Relaxed surfaces of Nb2PdNi5 (P21/m)

Miller indices refer to the conventional cell with roughly a = 4.6 Å, b = 5.2 Å, c = 25.8 Å, beta = 90.0°. A slab's termination, or an adsorbate's site, needn't be the most stable one. Unless it was free, the lattice is the bulk crystal's, which may come from another functional.

A (001) slab (12 Nb, 30 Ni and 6 Pd atoms), relaxed in RPBE:
48
Lattice="4.6743 0 0 0 5.2589 0 0 0 38.4207" pbc="T T F"
Pd 1.625 3.944 7.177
Pd 3.96 2.636 7.452
Pd 3.96 5.252 7.452
Nb 1.636 1.315 7.736
Ni 3.12 1.315 9.733
Ni 0.769 2.635 9.717
Nb 3.017 3.944 9.654
Ni 0.769 5.254 9.717
Nb 1.609 1.315 11.833
Ni 3.915 2.633 11.799
Ni 1.497 3.944 11.813
Ni 3.915 5.255 11.799
Ni 3.181 1.315 13.924
Ni 0.729 2.644 13.929
Nb 3.026 3.944 13.93
Ni 0.729 5.245 13.929
Ni 3.917 0.011 16.041
Nb 1.622 1.315 16.039
Ni 3.917 2.618 16.041
Ni 1.473 3.944 16.041
Ni 3.179 1.315 18.153
Ni 0.736 2.641 18.154
Nb 3.03 3.944 18.154
Ni 0.736 5.248 18.154
Ni 3.923 0.011 20.267
Nb 1.628 1.315 20.266
Ni 3.923 2.618 20.267
Ni 1.48 3.944 20.268
Ni 3.186 1.315 22.379
Ni 0.742 2.641 22.379
Nb 3.037 3.944 22.382
Ni 0.742 5.248 22.379
Ni 3.929 0.014 24.492
Nb 1.633 1.315 24.491
Ni 3.929 2.615 24.492
Ni 1.478 3.944 24.497
Ni 0.743 0.004 26.622
Ni 3.161 1.315 26.608
Ni 0.743 2.626 26.622
Nb 3.05 3.944 26.588
Ni 3.889 0.005 28.704
Ni 3.889 2.624 28.704
Ni 1.539 3.944 28.688
Nb 1.641 1.315 28.766
Nb 3.022 3.944 30.684
Pd 0.698 0.007 30.969
Pd 0.698 2.623 30.969
Pd 3.034 1.315 31.244

A (001) slab with C added as an adsorbate (1 C, 24 Nb, 60 Ni and 12 Pd atoms), relaxed in RPBE with the first 80 atoms held:
97
Lattice="4.6743 5.2589 0 -4.6743 5.2589 0 0 0 38.4207" pbc="T T F"
Pd -3.05 3.944 5.927
Pd 1.625 3.944 5.927
Pd -0.714 2.636 6.202
Pd -0.714 5.252 6.202
Pd 3.96 5.252 6.202
Pd -0.714 7.895 6.202
Nb -3.038 6.574 6.486
Nb 1.636 6.574 6.486
Nb -1.657 3.944 8.404
Nb 3.017 3.944 8.404
Ni 0.769 2.635 8.467
Ni -3.905 5.254 8.467
Ni 0.769 5.254 8.467
Ni -1.555 6.574 8.483
Ni 3.12 6.574 8.483
Ni 0.769 7.894 8.467
Ni -0.759 2.633 10.549
Ni -0.759 5.255 10.549
Ni 3.915 5.255 10.549
Ni -0.759 7.892 10.549
Ni -3.177 3.944 10.563
Ni 1.497 3.944 10.563
Nb -3.066 6.574 10.583
Nb 1.609 6.574 10.583
Ni 0.729 2.644 12.679
Nb -1.649 3.944 12.68
Nb 3.026 3.944 12.68
Ni -3.945 5.245 12.679
Ni 0.729 5.245 12.679
Ni -1.493 6.574 12.674
Ni 3.181 6.574 12.674
Ni 0.729 7.903 12.679
Ni -0.757 2.618 14.791
Ni -3.202 3.944 14.791
Ni 1.473 3.944 14.791
Ni -0.757 5.27 14.791
Ni 3.917 5.27 14.791
Nb -3.053 6.574 14.789
Nb 1.622 6.574 14.789
Ni -0.757 7.877 14.791
Ni 0.736 2.641 16.904
Nb -1.644 3.944 16.904
Nb 3.03 3.944 16.904
Ni -3.938 5.248 16.904
Ni 0.736 5.248 16.904
Ni -1.495 6.574 16.903
Ni 3.179 6.574 16.903
Ni 0.736 7.9 16.904
Ni -0.752 2.618 19.017
Ni -3.195 3.944 19.018
Ni 1.48 3.944 19.018
Ni -0.752 5.27 19.017
Ni 3.923 5.27 19.017
Nb -3.046 6.574 19.016
Nb 1.628 6.574 19.016
Ni -0.752 7.877 19.017
Ni 0.742 2.641 21.129
Nb -1.638 3.944 21.132
Nb 3.037 3.944 21.132
Ni -3.933 5.248 21.129
Ni 0.742 5.248 21.129
Ni -1.488 6.574 21.129
Ni 3.186 6.574 21.129
Ni 0.742 7.9 21.129
Ni -0.745 2.615 23.242
Ni -3.197 3.944 23.247
Ni 1.478 3.944 23.247
Ni -0.745 5.273 23.242
Ni 3.929 5.273 23.242
Nb -3.041 6.574 23.241
Nb 1.633 6.574 23.241
Ni -0.745 7.874 23.242
Nb -1.624 3.944 25.338
Nb 3.05 3.944 25.338
Ni 0.743 2.626 25.372
Ni -3.931 5.263 25.372
Ni 0.743 5.263 25.372
Ni -1.513 6.574 25.358
Ni 3.161 6.574 25.358
Ni 0.743 7.885 25.372
Ni -3.161 3.933 27.417
Ni 1.522 3.941 27.405
Ni 3.915 5.299 27.39
Ni -0.79 7.884 27.422
Ni -0.781 2.628 27.463
Ni -0.794 5.27 27.49
Nb -3.041 6.582 27.513
Nb 1.657 6.558 27.552
Nb -1.724 3.87 29.452
Nb 2.979 3.983 29.493
Pd -4.042 5.206 29.661
Pd 0.644 5.184 29.747
Pd 0.644 7.819 29.702
Pd 0.545 2.531 29.863
Pd -1.647 6.463 30.083
Pd 2.937 6.516 30.266
C 2.18 2.812 30.917

A (001) slab with C added as an adsorbate (1 C, 24 Nb, 60 Ni and 12 Pd atoms), relaxed in RPBE with the first 80 atoms held:
97
Lattice="4.6743 5.2589 0 -4.6743 5.2589 0 0 0 38.4207" pbc="T T F"
Pd -3.05 3.944 5.927
Pd 1.625 3.944 5.927
Pd -0.714 2.636 6.202
Pd -0.714 5.252 6.202
Pd 3.96 5.252 6.202
Pd -0.714 7.895 6.202
Nb -3.038 6.574 6.486
Nb 1.636 6.574 6.486
Nb -1.657 3.944 8.404
Nb 3.017 3.944 8.404
Ni 0.769 2.635 8.467
Ni -3.905 5.254 8.467
Ni 0.769 5.254 8.467
Ni -1.555 6.574 8.483
Ni 3.12 6.574 8.483
Ni 0.769 7.894 8.467
Ni -0.759 2.633 10.549
Ni -0.759 5.255 10.549
Ni 3.915 5.255 10.549
Ni -0.759 7.892 10.549
Ni -3.177 3.944 10.563
Ni 1.497 3.944 10.563
Nb -3.066 6.574 10.583
Nb 1.609 6.574 10.583
Ni 0.729 2.644 12.679
Nb -1.649 3.944 12.68
Nb 3.026 3.944 12.68
Ni -3.945 5.245 12.679
Ni 0.729 5.245 12.679
Ni -1.493 6.574 12.674
Ni 3.181 6.574 12.674
Ni 0.729 7.903 12.679
Ni -0.757 2.618 14.791
Ni -3.202 3.944 14.791
Ni 1.473 3.944 14.791
Ni -0.757 5.27 14.791
Ni 3.917 5.27 14.791
Nb -3.053 6.574 14.789
Nb 1.622 6.574 14.789
Ni -0.757 7.877 14.791
Ni 0.736 2.641 16.904
Nb -1.644 3.944 16.904
Nb 3.03 3.944 16.904
Ni -3.938 5.248 16.904
Ni 0.736 5.248 16.904
Ni -1.495 6.574 16.903
Ni 3.179 6.574 16.903
Ni 0.736 7.9 16.904
Ni -0.752 2.618 19.017
Ni -3.195 3.944 19.018
Ni 1.48 3.944 19.018
Ni -0.752 5.27 19.017
Ni 3.923 5.27 19.017
Nb -3.046 6.574 19.016
Nb 1.628 6.574 19.016
Ni -0.752 7.877 19.017
Ni 0.742 2.641 21.129
Nb -1.638 3.944 21.132
Nb 3.037 3.944 21.132
Ni -3.933 5.248 21.129
Ni 0.742 5.248 21.129
Ni -1.488 6.574 21.129
Ni 3.186 6.574 21.129
Ni 0.742 7.9 21.129
Ni -0.745 2.615 23.242
Ni -3.197 3.944 23.247
Ni 1.478 3.944 23.247
Ni -0.745 5.273 23.242
Ni 3.929 5.273 23.242
Nb -3.041 6.574 23.241
Nb 1.633 6.574 23.241
Ni -0.745 7.874 23.242
Nb -1.624 3.944 25.338
Nb 3.05 3.944 25.338
Ni 0.743 2.626 25.372
Ni -3.931 5.263 25.372
Ni 0.743 5.263 25.372
Ni -1.513 6.574 25.358
Ni 3.161 6.574 25.358
Ni 0.743 7.885 25.372
Ni -0.812 2.621 27.448
Ni -3.154 3.939 27.424
Ni 1.52 3.95 27.423
Ni 3.862 5.268 27.448
Ni -0.797 5.249 27.474
Nb -3.032 6.574 27.525
Nb 1.631 6.574 27.502
Ni -0.797 7.899 27.474
Nb -1.768 3.917 29.448
Nb 2.906 3.973 29.448
Pd 0.618 2.619 29.688
Pd -4.056 5.27 29.688
Pd 0.559 5.255 29.803
Pd 0.559 7.893 29.803
Pd 2.949 6.574 30.186
Pd -1.783 6.574 30.512
C 0.063 6.574 31.16

A (001) slab with O added as an adsorbate (24 Nb, 60 Ni, 1 O and 12 Pd atoms), relaxed in RPBE with the first 80 atoms held:
97
Lattice="4.6743 5.2589 0 -4.6743 5.2589 0 0 0 38.4207" pbc="T T F"
Pd -3.05 3.944 5.927
Pd 1.625 3.944 5.927
Pd -0.714 2.636 6.202
Pd -0.714 5.252 6.202
Pd 3.96 5.252 6.202
Pd -0.714 7.895 6.202
Nb -3.038 6.574 6.486
Nb 1.636 6.574 6.486
Nb -1.657 3.944 8.404
Nb 3.017 3.944 8.404
Ni 0.769 2.635 8.467
Ni -3.905 5.254 8.467
Ni 0.769 5.254 8.467
Ni -1.555 6.574 8.483
Ni 3.12 6.574 8.483
Ni 0.769 7.894 8.467
Ni -0.759 2.633 10.549
Ni -0.759 5.255 10.549
Ni 3.915 5.255 10.549
Ni -0.759 7.892 10.549
Ni -3.177 3.944 10.563
Ni 1.497 3.944 10.563
Nb -3.066 6.574 10.583
Nb 1.609 6.574 10.583
Ni 0.729 2.644 12.679
Nb -1.649 3.944 12.68
Nb 3.026 3.944 12.68
Ni -3.945 5.245 12.679
Ni 0.729 5.245 12.679
Ni -1.493 6.574 12.674
Ni 3.181 6.574 12.674
Ni 0.729 7.903 12.679
Ni -0.757 2.618 14.791
Ni -3.202 3.944 14.791
Ni 1.473 3.944 14.791
Ni -0.757 5.27 14.791
Ni 3.917 5.27 14.791
Nb -3.053 6.574 14.789
Nb 1.622 6.574 14.789
Ni -0.757 7.877 14.791
Ni 0.736 2.641 16.904
Nb -1.644 3.944 16.904
Nb 3.03 3.944 16.904
Ni -3.938 5.248 16.904
Ni 0.736 5.248 16.904
Ni -1.495 6.574 16.903
Ni 3.179 6.574 16.903
Ni 0.736 7.9 16.904
Ni -0.752 2.618 19.017
Ni -3.195 3.944 19.018
Ni 1.48 3.944 19.018
Ni -0.752 5.27 19.017
Ni 3.923 5.27 19.017
Nb -3.046 6.574 19.016
Nb 1.628 6.574 19.016
Ni -0.752 7.877 19.017
Ni 0.742 2.641 21.129
Nb -1.638 3.944 21.132
Nb 3.037 3.944 21.132
Ni -3.933 5.248 21.129
Ni 0.742 5.248 21.129
Ni -1.488 6.574 21.129
Ni 3.186 6.574 21.129
Ni 0.742 7.9 21.129
Ni -0.745 2.615 23.242
Ni -3.197 3.944 23.247
Ni 1.478 3.944 23.247
Ni -0.745 5.273 23.242
Ni 3.929 5.273 23.242
Nb -3.041 6.574 23.241
Nb 1.633 6.574 23.241
Ni -0.745 7.874 23.242
Nb -1.624 3.944 25.338
Nb 3.05 3.944 25.338
Ni 0.743 2.626 25.372
Ni -3.931 5.263 25.372
Ni 0.743 5.263 25.372
Ni -1.513 6.574 25.358
Ni 3.161 6.574 25.358
Ni 0.743 7.885 25.372
Ni -0.779 2.628 27.431
Ni -3.135 3.944 27.427
Ni 1.492 3.944 27.439
Ni -0.779 5.261 27.431
Ni 3.878 5.25 27.447
Ni -0.797 7.897 27.447
Nb -3.048 6.593 27.465
Nb 1.627 6.555 27.465
Nb -1.604 3.944 29.42
Pd 0.761 2.623 29.702
Pd -3.929 5.262 29.67
Pd 0.761 5.265 29.702
Pd 0.745 7.885 29.67
Pd -1.585 6.547 29.787
Pd 3.089 6.6 29.787
Nb 3.062 3.944 30.181
O 3.258 3.944 31.889

A (001) slab (24 Nb, 60 Ni and 12 Pd atoms), relaxed in RPBE with the first 80 atoms held:
96
Lattice="4.6743 5.2589 0 -4.6743 5.2589 0 0 0 38.4207" pbc="T T F"
Pd -3.05 3.944 5.927
Pd 1.625 3.944 5.927
Pd -0.714 2.636 6.202
Pd -0.714 5.252 6.202
Pd 3.96 5.252 6.202
Pd -0.714 7.895 6.202
Nb -3.038 6.574 6.486
Nb 1.636 6.574 6.486
Nb -1.657 3.944 8.404
Nb 3.017 3.944 8.404
Ni 0.769 2.635 8.467
Ni -3.905 5.254 8.467
Ni 0.769 5.254 8.467
Ni -1.555 6.574 8.483
Ni 3.12 6.574 8.483
Ni 0.769 7.894 8.467
Ni -0.759 2.633 10.549
Ni -0.759 5.255 10.549
Ni 3.915 5.255 10.549
Ni -0.759 7.892 10.549
Ni -3.177 3.944 10.563
Ni 1.497 3.944 10.563
Nb -3.066 6.574 10.583
Nb 1.609 6.574 10.583
Ni 0.729 2.644 12.679
Nb -1.649 3.944 12.68
Nb 3.026 3.944 12.68
Ni -3.945 5.245 12.679
Ni 0.729 5.245 12.679
Ni -1.493 6.574 12.674
Ni 3.181 6.574 12.674
Ni 0.729 7.903 12.679
Ni -0.757 2.618 14.791
Ni -3.202 3.944 14.791
Ni 1.473 3.944 14.791
Ni -0.757 5.27 14.791
Ni 3.917 5.27 14.791
Nb -3.053 6.574 14.789
Nb 1.622 6.574 14.789
Ni -0.757 7.877 14.791
Ni 0.736 2.641 16.904
Nb -1.644 3.944 16.904
Nb 3.03 3.944 16.904
Ni -3.938 5.248 16.904
Ni 0.736 5.248 16.904
Ni -1.495 6.574 16.903
Ni 3.179 6.574 16.903
Ni 0.736 7.9 16.904
Ni -0.752 2.618 19.017
Ni -3.195 3.944 19.018
Ni 1.48 3.944 19.018
Ni -0.752 5.27 19.017
Ni 3.923 5.27 19.017
Nb -3.046 6.574 19.016
Nb 1.628 6.574 19.016
Ni -0.752 7.877 19.017
Ni 0.742 2.641 21.129
Nb -1.638 3.944 21.132
Nb 3.037 3.944 21.132
Ni -3.933 5.248 21.129
Ni 0.742 5.248 21.129
Ni -1.488 6.574 21.129
Ni 3.186 6.574 21.129
Ni 0.742 7.9 21.129
Ni -0.745 2.615 23.242
Ni -3.197 3.944 23.247
Ni 1.478 3.944 23.247
Ni -0.745 5.273 23.242
Ni 3.929 5.273 23.242
Nb -3.041 6.574 23.241
Nb 1.633 6.574 23.241
Ni -0.745 7.874 23.242
Nb -1.624 3.944 25.338
Nb 3.05 3.944 25.338
Ni 0.743 2.626 25.372
Ni -3.931 5.263 25.372
Ni 0.743 5.263 25.372
Ni -1.513 6.574 25.358
Ni 3.161 6.574 25.358
Ni 0.743 7.885 25.372
Ni -3.127 3.944 27.445
Ni 1.546 3.944 27.445
Ni -0.777 2.621 27.456
Ni -0.777 5.267 27.456
Ni 3.899 5.267 27.455
Nb -3.028 6.577 27.519
Nb 1.647 6.57 27.519
Ni -0.776 7.881 27.455
Nb -1.635 3.944 29.437
Nb 3.038 3.944 29.436
Pd 0.716 2.623 29.732
Pd -3.958 5.266 29.726
Pd 0.716 5.266 29.732
Pd 0.717 7.881 29.726
Pd -1.624 6.575 29.992
Pd 3.05 6.573 29.992
